Relaxed surfaces of Ni7Zn6Ge2 (R-3m)

Miller indices refer to the conventional cell with roughly a = 4.0 Å, c = 39.1 Å. A slab's termination, or an adsorbate's site, needn't be the most stable one. Unless it was free, the lattice is the bulk crystal's, which may come from another functional.

A (0001) slab (2 Ge, 7 Ni and 6 Zn atoms, net moment 0.7 μB), relaxed in r2SCAN:
15
Lattice="4.0428 0 0 -2.0214 3.5011 0 0 0 25.3846" pbc="T T F"
Ge 0 0 7.022
Ni 0 2.334 7.765
Zn 2.021 1.167 8.553
Ni 0 0 9.411
Zn 0 2.334 10.226
Ni 2.021 1.167 11.059
Zn 0 0 11.875
Ni 0 2.334 12.692
Zn 2.021 1.167 13.51
Ni 0 0 14.326
Zn 0 2.334 15.159
Ni 2.021 1.167 15.974
Zn 0 0 16.832
Ni 0 2.334 17.619
Ge 2.021 1.167 18.363

A (0001) slab with H added as an adsorbate (6 Ge, 1 H, 21 Ni and 18 Zn atoms), relaxed in r2SCAN with the first 24 atoms held:
46
Lattice="0 7.0023 0 -6.0641 3.5011 0 0 0 25.3846" pbc="T T F"
Ge 0 0 5.772
Ge -2.021 3.501 5.772
Ge -4.043 7.002 5.772
Ni -4.043 2.334 6.513
Ni 0 2.334 6.513
Ni -2.021 5.835 6.513
Zn -2.021 1.167 7.303
Zn -4.043 4.668 7.303
Zn 0 4.668 7.303
Ni 0 0 8.162
Ni -2.021 3.501 8.162
Ni -4.043 7.002 8.162
Zn -4.043 2.334 8.975
Zn 0 2.334 8.975
Zn -2.021 5.835 8.975
Ni -2.021 1.167 9.808
Ni -4.043 4.668 9.808
Ni 0 4.668 9.808
Zn 0 0 10.625
Zn -2.021 3.501 10.625
Zn -4.043 7.002 10.625
Ni -4.043 2.334 11.442
Ni 0 2.334 11.442
Ni -2.021 5.835 11.442
Zn -4.042 4.667 12.253
Zn 0 4.667 12.281
Zn -2.022 8.168 12.253
Ni 0 0.009 13.069
Ni -2.028 3.492 13.071
Ni -4.036 6.993 13.071
Zn 0 2.349 13.937
Zn -2.014 5.824 13.911
Zn -4.05 9.326 13.911
Ni -4.042 4.66 14.707
Ni -2.022 8.161 14.707
Ni 0 4.677 14.769
Zn 0 0.018 15.555
Zn -2.007 3.48 15.573
Zn -4.057 6.982 15.573
Ni -2.028 5.813 16.371
Ni -4.036 9.314 16.371
Ni 0 2.286 16.458
Ge -4.004 4.621 17.083
Ge -2.06 8.122 17.083
Ge 0 4.778 17.159
H 0 3.13 17.794

A (0001) slab with H added as an adsorbate (6 Ge, 1 H, 21 Ni and 18 Zn atoms), relaxed in r2SCAN with the first 24 atoms held:
46
Lattice="0 7.0023 0 -6.0641 3.5011 0 0 0 25.3846" pbc="T T F"
Ge 0 0 5.772
Ge -2.021 3.501 5.772
Ge -4.043 7.002 5.772
Ni -4.043 2.334 6.513
Ni 0 2.334 6.513
Ni -2.021 5.835 6.513
Zn -2.021 1.167 7.303
Zn -4.043 4.668 7.303
Zn 0 4.668 7.303
Ni 0 0 8.162
Ni -2.021 3.501 8.162
Ni -4.043 7.002 8.162
Zn -4.043 2.334 8.975
Zn 0 2.334 8.975
Zn -2.021 5.835 8.975
Ni -2.021 1.167 9.808
Ni -4.043 4.668 9.808
Ni 0 4.668 9.808
Zn 0 0 10.625
Zn -2.021 3.501 10.625
Zn -4.043 7.002 10.625
Ni -4.043 2.334 11.442
Ni 0 2.334 11.442
Ni -2.021 5.835 11.442
Zn -2.021 1.167 12.241
Zn 0 4.668 12.241
Zn -4.043 4.668 12.294
Ni -2.013 3.496 13.095
Ni -4.043 7.012 13.095
Ni -0.008 6.998 13.095
Zn -4.043 2.348 13.899
Zn -6.052 5.828 13.899
Zn -2.033 5.828 13.899
Ni -2.021 1.167 14.676
Ni 0 4.668 14.676
Ni -4.043 4.668 14.789
Zn -2.019 3.5 15.608
Zn -4.043 7.005 15.608
Zn -0.002 7.001 15.608
Ni -0.013 2.342 16.336
Ni -2.008 5.843 16.336
Ni -4.043 9.321 16.336
Ge -2.021 1.167 17.061
Ge -4.043 4.668 17.132
Ge 0 4.668 17.061
H -4.043 4.668 18.663

A (0001) slab with H added as an adsorbate (6 Ge, 1 H, 21 Ni and 18 Zn atoms), relaxed in r2SCAN with the first 24 atoms held:
46
Lattice="0 7.0023 0 -6.0641 3.5011 0 0 0 25.3846" pbc="T T F"
Ge 0 0 5.772
Ge -2.021 3.501 5.772
Ge -4.043 7.002 5.772
Ni -4.043 2.334 6.513
Ni 0 2.334 6.513
Ni -2.021 5.835 6.513
Zn -2.021 1.167 7.303
Zn -4.043 4.668 7.303
Zn 0 4.668 7.303
Ni 0 0 8.162
Ni -2.021 3.501 8.162
Ni -4.043 7.002 8.162
Zn -4.043 2.334 8.975
Zn 0 2.334 8.975
Zn -2.021 5.835 8.975
Ni -2.021 1.167 9.808
Ni -4.043 4.668 9.808
Ni 0 4.668 9.808
Zn 0 0 10.625
Zn -2.021 3.501 10.625
Zn -4.043 7.002 10.625
Ni -4.043 2.334 11.442
Ni 0 2.334 11.442
Ni -2.021 5.835 11.442
Zn -2.022 1.167 12.266
Zn -4.042 4.668 12.266
Zn 0 4.665 12.258
Ni -2.02 3.501 13.073
Ni -4.044 7.002 13.073
Ni 0 6.997 13.063
Zn -4.046 2.336 13.916
Zn 0 2.318 13.927
Zn -2.018 5.838 13.916
Ni -4.029 4.668 14.734
Ni 0 4.651 14.717
Ni -2.035 8.169 14.734
Zn 0 0.015 15.554
Zn -2.006 3.5 15.574
Zn -4.059 7.001 15.574
Ni -4.043 2.357 16.381
Ni 0 2.361 16.448
Ni -2.021 5.858 16.381
Ge -3.997 4.656 17.118
Ge 0 4.733 17.088
Ge -2.067 8.157 17.118
H 0 1.741 17.811

A (0001) slab with CO added as an adsorbate (1 C, 6 Ge, 21 Ni, 1 O and 18 Zn atoms), relaxed in r2SCAN with the first 24 atoms held:
47
Lattice="0 7.0023 0 -6.0641 3.5011 0 0 0 25.3846" pbc="T T F"
Ge 0 0 5.772
Ge -2.021 3.501 5.772
Ge -4.043 7.002 5.772
Ni -4.043 2.334 6.513
Ni 0 2.334 6.513
Ni -2.021 5.835 6.513
Zn -2.021 1.167 7.303
Zn -4.043 4.668 7.303
Zn 0 4.668 7.303
Ni 0 0 8.162
Ni -2.021 3.501 8.162
Ni -4.043 7.002 8.162
Zn -4.043 2.334 8.975
Zn 0 2.334 8.975
Zn -2.021 5.835 8.975
Ni -2.021 1.167 9.808
Ni -4.043 4.668 9.808
Ni 0 4.668 9.808
Zn 0 0 10.625
Zn -2.021 3.501 10.625
Zn -4.043 7.002 10.625
Ni -4.043 2.334 11.442
Ni 0 2.334 11.442
Ni -2.021 5.835 11.442
Zn -2.016 1.164 12.264
Zn -4.043 4.674 12.264
Zn -0.005 4.665 12.265
Ni -6.046 3.49 13.072
Ni -2.04 3.49 13.072
Ni -4.043 7.023 13.072
Zn 0 2.334 13.893
Zn -2.021 5.835 13.893
Zn -4.043 2.334 14.002
Ni -1.988 1.147 14.728
Ni -0.034 4.648 14.729
Ni -4.043 4.706 14.729
Zn -5.992 3.459 15.573
Zn -2.094 3.459 15.573
Zn -4.043 7.085 15.573
Ni -0.001 2.334 16.329
Ni -2.022 5.835 16.329
Ni -4.044 9.336 16.75
Ge -0.144 4.584 17.106
Ge -4.043 4.834 17.105
Ge -1.879 8.086 17.105
C -4.045 2.338 18.485
O -4.045 2.339 19.632

A (0001) slab (6 Ge, 21 Ni and 18 Zn atoms, net moment 4.2 μB), relaxed in r2SCAN with the first 24 atoms held:
45
Lattice="0 7.0023 0 -6.0641 3.5011 0 0 0 25.3846" pbc="T T F"
Ge 0 0 5.772
Ge -2.021 3.501 5.772
Ge -4.043 7.002 5.772
Ni -4.043 2.334 6.513
Ni 0 2.334 6.513
Ni -2.021 5.835 6.513
Zn -2.021 1.167 7.303
Zn -4.043 4.668 7.303
Zn 0 4.668 7.303
Ni 0 0 8.162
Ni -2.021 3.501 8.162
Ni -4.043 7.002 8.162
Zn -4.043 2.334 8.975
Zn 0 2.334 8.975
Zn -2.021 5.835 8.975
Ni -2.021 1.167 9.808
Ni -4.043 4.668 9.808
Ni 0 4.668 9.808
Zn 0 0 10.625
Zn -2.021 3.501 10.625
Zn -4.043 7.002 10.625
Ni -4.043 2.334 11.442
Ni 0 2.334 11.442
Ni -2.021 5.835 11.442
Zn -2.022 1.167 12.26
Zn -4.043 4.668 12.26
Zn 0 4.668 12.26
Ni 0 0 13.083
Ni -2.022 3.501 13.084
Ni -4.043 7.002 13.084
Zn -4.043 2.334 13.916
Zn 0 2.334 13.915
Zn -2.021 5.835 13.915
Ni -2.021 1.166 14.713
Ni -4.043 4.668 14.714
Ni -0.001 4.667 14.714
Zn -0.001 0 15.594
Zn -2.022 3.501 15.594
Zn -4.043 7.002 15.594
Ni -0.001 2.334 16.38
Ni -2.022 5.835 16.38
Ni -4.044 9.336 16.383
Ge -4.043 4.668 17.098
Ge 0 4.668 17.098
Ge -2.023 8.169 17.097
